Relaxed structures: Im-3m Cs(110) on C2/c Bi2Se3O10(110)

7 cells of Cs(110) on 3 of Bi2Se3O10(110), with [3-3-1] along [1-1-2]; the film is strained by +2.8% and +1.7% in the plane and −1.5% along its normal. The learned potential PET-MAD placed the film on the substrate, for up to three pairs of terminations. DFT then relaxed up to 6 Å on each side of the interface, with the rest of the substrate held and the rest of the film rigid, and the same atoms of each slab alone.

The strained slab of Im-3m Cs(110) alone (Cs21), relaxed in r2SCAN+rVV10:
21
Lattice="-11.0677 8.1587 0 -13.0181 -8.1587 0 0 0 22.4" pbc="T T F"
Cs -12.643 -3.502 6.902
Cs -7.335 -2.325 6.91
Cs -2.038 -1.174 6.896
Cs -20.842 0.001 6.911
Cs -15.55 1.16 6.902
Cs -10.236 2.31 6.894
Cs -4.922 3.492 6.899
Cs -13.816 -6.462 11.22
Cs -8.516 -5.296 11.22
Cs -16.7 -1.8 11.22
Cs -11.399 -0.634 11.22
Cs -6.099 0.531 11.22
Cs -14.283 4.028 11.22
Cs -8.982 5.193 11.22
Cs -12.607 -3.549 15.506
Cs -7.306 -2.384 15.506
Cs -2.005 -1.218 15.506
Cs -20.791 -0.053 15.506
Cs -15.49 1.113 15.506
Cs -10.19 2.278 15.506
Cs -4.889 3.444 15.506
